Relaxed structures: amorphous La43Ti38Ba19 oxide

A learned potential made each cell by melting and quenching, and DFT then relaxed it at 0 K.

A cell of the glass, with its volume free (Ba7La16O59Ti14), relaxed in r2SCAN+rVV10:
96
Lattice="11.4949 0 0 0 11.4949 0 0 0 11.4949" pbc="T T T"
Ti 4.695 11.004 0.306
O 8.276 8.37 0.42
Ba 1.569 8.748 0.415
O 1.455 0.064 0.63
O 2.857 3.003 0.718
O 3.374 6.723 0.658
O 10.528 10.589 0.701
O 8.552 3.728 0.826
La 9.162 6.193 0.791
O 10.513 1.69 1.103
O 4.199 9.511 1.077
Ti 6.787 4.234 1.173
La 8.005 1.305 1.309
Ba 0.403 3.806 1.265
O 4.167 0.805 1.42
O 10.946 7.598 1.625
Ti 0.034 0.463 1.932
O 4.867 5 2.178
La 9.323 9.346 2.265
O 7.583 5.569 2.398
Ti 3.434 6.317 2.359
O 6.293 2.771 2.664
O 7.762 10.99 2.704
O 1.22 1.651 2.779
La 3.822 2.723 2.842
O 10.682 5.342 2.933
O 1.808 7.43 2.907
O 2.389 4.739 3.117
Ti 11.486 6.905 3.287
O 4.458 7.528 3.325
O 10.996 11.089 3.439
Ba 5.443 10.103 3.482
O 8.583 2.163 3.901
O 7.529 8.21 4.041
La 6.219 6.138 4.059
O 10.321 8.057 4.236
O 3.61 0.691 4.42
Ti 6.962 2.627 4.373
La 1.186 0.695 4.925
Ti 2.169 4.909 4.962
O 0.868 6.167 5.041
La 2.669 8.136 5.149
Ba 8.751 11.322 5.127
O 6.424 0.873 5.178
Ba 10.049 4.11 5.201
O 7.27 4.222 5.229
O 4.888 3.001 5.27
Ti 8.784 7.766 5.348
O 3.658 5.769 5.504
O 1.781 3.228 5.611
Ti 4.706 1.269 5.721
O 10.541 1.542 5.803
O 4.368 9.469 6.003
O 1.296 10.013 5.965
O 9.523 6.379 6.301
O 7.075 6.931 6.514
O 8.921 9.039 6.575
La 5.9 4.526 7.31
O 4.029 0.949 7.384
O 1.082 0.87 7.505
Ti 10.766 1.155 7.524
O 2.11 7.944 7.478
La 11.247 9.016 7.473
La 5.841 8.691 7.572
La 2.153 2.953 8.02
Ti 8.509 6.774 7.959
O 7.098 2.732 8.143
O 0.758 4.83 8.135
La 2.752 10.549 8.07
O 10.011 11.095 8.14
O 4.327 3.351 8.642
O 7.997 5.227 8.56
O 4.491 6.351 8.556
O 6.522 10.644 8.579
O 10.528 2.451 8.705
O 10.33 7.152 8.747
Ti 3.002 7.313 8.89
O 7.592 7.994 9.024
La 5.806 1.339 9.276
O 0.835 9.998 9.326
Ti 0.071 5.884 9.353
O 3.854 8.829 9.422
La 8.658 3.34 9.869
O 1.618 6.696 10.029
La 8.236 10.133 9.988
O 1.525 1.948 10.179
O 3.727 0.256 10.337
La 11.168 0.389 10.357
O 8.648 0.97 10.464
O 10.635 5.006 10.65
Ba 4.23 4.641 10.805
Ba 5.808 7.825 11.348
O 6.251 2.818 11.387
O 6.729 5.484 11.357
O 6.453 10.999 11.433
Ti 2.616 1.34 11.491

A cell of the glass, with its volume free (Ba7La16O61Ti15), relaxed in r2SCAN+rVV10:
99
Lattice="11.5899 0 0 0 11.5899 0 0 0 11.5899" pbc="T T T"
O 8.256 8.163 0.038
Ti 2.645 7.187 0.16
O 10.993 9.674 0.417
O 1.168 6.202 0.582
Ti 6.563 8.025 0.608
O 3.697 3.178 0.852
O 6.182 6.27 0.972
O 6.333 3.333 1.222
O 9.003 2.105 1.335
Ti 10.845 2.373 1.4
O 0.772 1.301 1.478
O 10.209 6.599 1.456
O 6.826 0.284 1.613
O 11.52 4.067 1.561
La 4.918 10.614 1.736
O 3.412 7.757 1.765
Ba 8.352 4.881 1.883
O 2.127 10.289 2.054
O 6.56 8.796 2.24
Ti 0.052 5.902 2.349
Ba 9.293 9.043 2.336
Ti 5.199 2.852 2.562
La 2.07 3.12 2.562
O 4.104 1.34 2.863
O 0.806 7.568 2.86
Ti 2.344 8.817 2.961
O 10.653 2.148 3.309
La 8.353 1.102 3.426
O 4.322 4.202 3.39
O 1.229 5.004 3.752
O 6.406 2.431 3.913
O 10.309 5.612 3.857
Ba 5.347 7.056 3.919
Ba 0.629 0.086 4.04
O 3.932 9.368 3.961
O 9.627 10.786 4.249
O 7.633 5.564 4.477
O 9.21 8.092 4.727
O 1.51 9.229 4.672
O 1.626 2.544 4.93
La 4.742 0.81 5.115
La 11.048 3.59 5.124
La 0.758 7.045 5.22
Ti 9.057 6.393 5.259
O 8.889 2.518 5.365
La 3.19 4.337 5.584
O 2.952 6.666 5.626
O 6.955 0.088 5.651
Ti 3.077 9.697 5.744
Ti 9.848 9.727 5.815
O 2.563 11.409 5.778
La 6.809 3.791 5.932
O 6.584 8.333 6.22
O 4.724 2.653 6.313
O 10.617 5.686 6.367
O 4.747 10.312 6.461
O 10.982 11.056 6.526
O 5.407 5.723 6.561
O 10.924 8.374 6.599
Ti 6.597 10.14 6.724
O 8.575 10.11 7.031
La 8.888 1.033 7.072
O 8.357 6.442 7.116
O 2.555 8.869 7.313
Ti 6.394 6.922 7.469
Ba 2.068 1.642 7.684
O 2.315 4.452 7.692
O 8.019 3.389 7.892
O 10.978 2.165 8.015
Ti 10.437 6.807 7.996
La 3.067 6.64 8.097
La 0.527 9.725 8.203
O 0.615 6.828 8.472
O 5.129 7.802 8.473
O 6.424 10.658 8.461
O 10.103 8.332 9.048
Ti 8.242 4.725 9.097
O 6.717 5.746 9.09
O 2.297 10.979 9.158
O 9.952 5.548 9.324
La 4.303 9.941 9.279
O 8.761 1.045 9.512
Ti 10.543 1.437 9.618
O 11.168 11.348 9.728
Ba 8.48 10.005 9.873
Ba 0.849 4.399 10.036
O 2.175 2.139 10.221
O 5.198 2.419 10.237
O 3.445 6.066 10.549
O 7.874 4.004 10.701
O 1.948 8.536 10.774
O 10.909 2.47 11.026
La 5.442 4.761 10.979
Ti 3.693 1.898 11.099
La 10.968 7.66 11.134
La 7.3 1.724 11.335
O 5.45 9.22 11.325
O 3.834 0.106 11.513
La 1.274 11.062 11.477

A cell of the glass, with its volume free (Ba7La16O59Ti14), relaxed in r2SCAN+rVV10:
96
Lattice="11.5253 0 0 0 11.5253 0 0 0 11.5253" pbc="T T T"
Ti 0.598 1.472 0.036
O 7.461 11.155 0.187
O 2.607 0.807 0.326
La 2.361 6.654 0.391
O 0.429 8.21 0.427
O 3.846 9.035 0.484
O 10.423 1.877 0.695
La 7.884 2.778 0.75
Ti 7.645 9.478 0.7
Ti 5.222 5.111 0.823
Ti 3.159 2.495 0.965
La 5.054 11.394 1.023
O 3.531 4.406 1.051
O 1.33 2.824 1.34
O 9.604 6.675 1.347
Ti 10.299 8.349 1.302
La 10.997 4.712 1.433
La 1.652 10.05 1.425
O 5.079 6.697 1.716
O 6.152 9.394 1.947
O 6.193 4.075 2.027
O 8.719 9.09 2.247
O 6.461 1.369 2.26
Ti 4.379 8.537 2.354
O 3.859 2.149 2.548
O 1.276 5.675 2.493
O 2.637 8.007 2.542
O 9.123 3.78 2.659
O 11.265 8.935 2.829
O 3.86 10.401 2.82
O 1.125 0.131 2.88
Ba 7.515 6.784 3.015
La 11.151 1.631 3.244
Ti 5.812 2.594 3.46
O 9.065 0.603 3.656
La 2.798 4.346 3.715
La 0.973 7.354 4.168
O 4.913 8.24 4.286
Ba 6.347 10.617 4.294
La 2.869 0.433 4.49
O 7.374 2.619 4.535
Ti 9.17 4.119 4.47
O 10.51 5.375 4.493
La 9.607 9.784 4.455
O 1.581 2.559 4.565
O 4.993 4.125 4.562
O 5.047 1.439 4.746
O 8.23 7.986 5.176
Ti 8.553 1.284 5.276
O 9.956 2.617 5.319
O 2.614 6.165 5.337
O 2.009 9.365 5.337
O 8.038 5.143 5.423
O 11.135 11.46 5.428
Ti 3.781 8.929 5.668
O 4.443 10.511 5.893
O 8.295 11.169 5.935
O 11.095 8.559 5.995
Ba 5.903 6.438 6.077
Ti 0.605 10.364 6.436
La 5.438 2.93 6.55
La 9.714 6.643 6.464
O 1.916 0.187 6.693
Ba 0.47 2.347 6.85
O 7.459 1.814 7.032
O 4.125 8.064 7.233
O 0.421 5.315 7.56
La 2.51 6.231 7.682
O 4.403 4.835 7.852
O 0.086 10.426 8.179
O 6.942 4.155 8.318
O 4.482 1.825 8.438
O 9.783 2.531 8.471
Ti 8.008 2.681 8.461
O 9.619 6.447 8.816
O 6.296 6.742 8.825
Ba 2.374 11.505 9.174
Ti 5.548 5.209 9.295
La 10.996 4.359 9.456
Ba 11.478 8.245 9.487
O 2.471 7.822 9.568
Ti 5.45 1.304 9.805
La 4.747 8.463 9.82
O 7.332 1.725 9.902
O 0.786 2.165 9.919
Ba 9.596 11.471 9.967
O 4.951 11.103 10.056
O 4.357 5.963 10.547
La 8.266 6.492 10.586
O 6.52 4.728 10.992
O 0.622 5.459 11.037
O 9.293 4.388 11.138
O 6.782 8.292 11.117
O 0.333 11.2 11.2
O 4.835 2.136 11.318
O 9.388 8.988 11.259

A cell of the glass, with its volume free (Ba7La16O59Ti14), relaxed in r2SCAN+rVV10:
96
Lattice="11.4673 0 0 0 11.4673 0 0 0 11.4673" pbc="T T T"
O 9.155 5.763 0.176
O 4.977 5.87 0.34
O 10.971 10.888 0.429
O 7.379 9.84 0.719
O 5.665 3.074 0.824
O 1.733 3.24 0.828
Ba 10.072 3.196 0.783
O 2.525 6.26 1.054
O 4.383 10.943 1.182
O 7.889 1.545 1.474
Ba 1.607 0.744 1.557
Ti 0.843 6.941 1.695
Ba 5.509 8.003 1.658
La 3.704 4.256 1.764
O 11.347 5.437 1.964
O 7.775 4.369 2.072
O 10.878 8.2 2.085
Ti 6.837 2.789 2.194
Ba 9.159 10.954 2.309
La 9.117 6.513 2.468
O 11.016 1.772 2.777
O 4.816 5.88 3.323
O 5.701 2.135 3.537
O 1.477 7.132 3.453
La 4.832 11.159 3.647
O 2.958 1.068 3.772
O 2.814 3.818 3.895
O 8.828 8.977 3.948
O 5.551 8.852 4.046
O 2.874 9.801 4.08
La 0.692 4.72 4.192
O 7.365 6.868 4.341
O 8.699 1.422 4.356
O 10.319 6.211 4.409
La 11.184 8.593 4.428
Ti 10.462 1.521 4.45
Ti 6.009 5.68 4.672
Ti 7.23 8.936 4.86
Ti 3.342 2.451 5.012
La 3.407 7.757 4.971
O 11.113 11.247 4.96
O 7.12 4.31 5.06
O 6.905 10.793 5.188
O 10.834 3.091 5.332
La 6.828 2.102 5.617
La 1.963 11.158 5.671
O 4.403 0.524 5.958
O 1.922 5.865 6.037
O 1.929 2.126 6.074
O 4.515 3.264 6.238
O 5.173 6.269 6.205
La 8.93 5.685 6.269
O 1.486 8.546 6.352
O 10.448 7.794 6.618
O 7.308 8.584 6.659
Ti 0.588 6.837 6.972
O 4.257 8.957 7.1
O 8.591 3.337 7.28
La 5.808 10.547 7.341
O 10.962 5.293 7.35
La 11.283 2.979 7.66
La 3.503 4.959 7.671
Ba 9.602 10.003 7.658
O 6.508 1.531 8.149
O 2.003 11.219 8.107
La 6.264 7.142 8.277
Ba 3.749 1.642 8.358
O 1.942 3.456 8.477
O 8.402 6.269 8.536
O 10.874 0.789 8.568
Ti 7.339 3.143 8.562
O 1.182 6.913 8.635
La 2.552 8.83 8.643
O 6.083 4.487 8.783
O 4.004 6.825 9.088
O 7.397 9.931 9.238
O 0.129 9.711 9.299
Ti 0.81 0.083 9.433
O 4.507 10.796 9.661
La 10.418 6.278 9.789
O 11.372 4.035 10.138
O 8.043 2.993 10.204
O 1.619 1.551 10.273
O 3.086 4.649 10.408
Ti 1.602 3.469 10.454
O 9.642 8.581 10.593
O 6.821 7.478 10.693
Ti 7.835 8.953 10.699
Ba 6.57 0.709 10.922
Ti 3.537 6.402 10.915
O 1.911 10.388 10.918
La 7.042 4.98 11.132
Ti 11.316 9.314 11.095
O 3.789 8.376 11.189
Ti 3.699 10.187 11.168
O 0.693 7.686 11.332

A cell of the glass, with its volume free (Ba7La16O59Ti14), relaxed in r2SCAN+rVV10:
96
Lattice="11.5458 0 0 0 11.5458 0 0 0 11.5458" pbc="T T T"
O 1.812 10.482 0.288
O 4.634 5.391 0.391
Ti 7.6 8.829 0.441
O 9.439 9.302 0.449
O 2.451 7.479 0.5
La 6.287 0.847 0.938
O 5.583 8.576 0.887
Ba 0.297 8.682 1.14
O 3.684 1.688 1.228
Ti 0.736 4.57 1.399
Ti 6.082 4.913 1.363
O 7.673 5.805 1.429
O 0.04 2.905 1.526
La 1.437 0.917 1.56
O 6.275 3.139 1.59
O 11.044 5.839 1.864
Ba 9.084 3.461 2.031
La 3.522 6.79 2.302
O 2.258 4.787 2.427
O 7.574 8.902 2.405
O 3.619 9.375 2.503
Ti 5.651 9.281 2.592
O 8.042 1.15 2.693
O 5.835 11.001 2.932
O 5.445 5.357 3.048
O 0.965 10.506 3.137
La 3.954 2.982 3.281
La 7.821 6.86 3.508
Ba 9.753 10.64 3.566
O 1.732 7.803 3.664
O 1.853 1.89 3.771
Ti 2.33 9.522 3.805
O 9.045 5.097 4.107
O 5.494 8.12 4.062
Ti 7.16 1.194 4.286
La 11.366 6.277 4.294
O 9.684 8.16 4.41
O 5.417 1.596 4.572
Ti 0.53 2.282 4.997
O 0.024 4.024 5.062
O 7.686 11.186 5.117
O 10.74 1.09 5.218
O 3.968 4.103 5.386
O 3.104 9.969 5.442
O 7.955 2.291 5.507
La 5.348 5.942 5.504
La 5.775 10.015 5.691
O 7.392 8.121 6.2
La 9.133 4.245 6.333
O 1.089 6.506 6.34
O 9.98 6.463 6.272
Ti 9.211 8.211 6.257
O 1.415 2.217 6.598
O 9.719 9.922 6.609
O 6.984 5.085 6.786
La 2.241 4.465 6.902
La 8.945 0.515 7.085
Ba 5.719 2.719 7.078
O 3.943 6.347 7.127
La 1.891 11.544 7.06
O 0.683 9.405 7.218
La 2.7 8.25 7.642
O 6.581 0.199 7.664
Ti 11.371 6.527 7.713
O 4.927 9.605 7.795
O 3.965 0.953 8.017
O 10.983 4.829 8.128
O 10.018 7.901 8.241
O 8.729 2.549 8.352
Ti 10.852 9.661 8.395
O 0.056 0.075 8.544
Ti 5.129 11.253 8.622
Ba 6.319 7.204 8.66
O 1.161 6.879 8.946
O 3.029 3.873 8.982
O 2.496 10.454 9.196
O 9.249 10.694 9.207
O 3.966 7.753 9.616
Ba 11.268 2.768 9.83
Ti 7.954 2.706 10.017
O 6.147 2.776 9.95
O 0.037 9.392 10.038
Ti 1.048 11.073 10.202
La 2.842 5.869 10.333
La 3.776 2.189 10.362
O 4.992 11.506 10.441
O 1.647 1.302 10.599
O 7.664 7.63 10.67
O 8.873 4.034 10.802
Ba 9.861 6.362 10.801
Ti 9.266 11.01 10.97
O 8.402 1.279 11.104
O 0.877 4.772 11.172
La 3.733 9.396 11.164
O 7.344 10.525 11.429
O 10.896 0.106 11.505

A cell of the glass, with its volume free (Ba8La16O60Ti14), relaxed in r2SCAN+rVV10:
98
Lattice="11.5228 0 0 0 11.5228 0 0 0 11.5228" pbc="T T T"
O 3.241 2.712 0.02
O 0.004 9.132 0.289
La 9.347 3.658 0.392
Ba 3.868 7.412 0.437
O 10.898 1.813 0.576
O 6.396 7.328 0.636
La 3.89 0.227 0.654
Ti 4.609 3.687 0.76
Ba 9.406 11.189 0.789
La 1.133 3.315 0.88
O 6.556 3.538 0.866
O 6.378 11.36 1.148
Ti 1.085 10.304 1.19
La 10.57 7.062 1.323
Ti 6.874 1.677 1.352
O 8.766 5.664 1.597
O 4.117 4.928 1.915
O 11.467 4.918 1.939
O 2.651 9.789 1.92
O 4.952 2.012 2.101
O 8.307 1.877 2.433
La 6.586 5.642 2.372
O 9.326 9.062 2.577
O 0.262 10.969 2.645
Ba 6.7 9.308 2.748
O 2.113 2.536 2.934
Ba 2.139 5.504 3.502
O 5.294 7.243 3.475
Ti 3.738 2.245 3.611
O 11.344 7.477 3.634
O 7.089 3.925 3.959
La 10.2 0.424 4.144
Ba 9.926 4.856 4.146
Ti 9.964 8.477 4.142
O 7.76 0.24 4.363
Ti 7.667 2.201 4.419
La 2.219 10.184 4.395
O 3.606 0.688 4.492
O 4.693 9.69 4.532
O 8.677 7.177 4.602
O 2.784 7.703 4.662
O 3.793 3.607 4.804
O 9.365 2.443 5.035
Ti 4.551 7.941 5.031
O 10.383 9.908 5.181
O 0.622 4.972 5.519
O 0.661 0.259 5.583
O 6.328 2.043 5.666
La 5.831 11.322 5.904
O 5.98 6.746 5.994
O 7.267 9.133 5.989
Ba 1.612 2.679 6.235
La 5.656 4.281 6.156
Ti 7.823 6.825 6.213
O 8.163 5.109 6.315
O 1.156 9.274 6.458
La 1.588 6.728 6.761
O 4.104 8.303 6.901
Ti 11.508 10.587 6.85
O 3.712 5.605 7.119
O 4.096 11.518 7.549
O 10.647 1.253 7.628
Ti 7.855 9.262 7.611
O 9.653 10.166 7.603
O 8.758 7.539 7.713
Ba 9.86 3.928 7.834
Ti 5.021 7.012 7.973
O 7.268 11.031 8.044
O 4.802 2.915 8.057
Ti 9.058 0.523 8.253
O 8.152 2.095 8.292
O 1.065 4.882 8.329
O 6.142 5.563 8.429
Ti 4.012 1.386 8.65
O 6.375 8.437 8.637
O 0.581 10.673 8.631
O 2.312 2.02 8.791
Ba 2.842 9.477 8.814
O 0.766 7.399 8.909
La 3.291 4.596 9.226
O 3.922 7.057 9.393
La 10.584 8.872 9.534
La 6.639 3.144 9.707
La 0.287 1.24 9.831
O 9.679 0.133 9.88
Ti 0.382 5.697 9.889
O 8.368 4.528 10.035
O 5.028 1.027 10.143
La 7.574 6.772 10.234
O 11.222 3.873 10.33
La 6.467 10.404 10.288
O 10.324 6.591 10.544
O 8.443 9.074 10.51
O 4.946 4.723 10.832
O 4.39 9.864 10.965
O 1.737 5.594 11.061
O 7.781 1.618 11.306
O 1.627 0.031 11.497
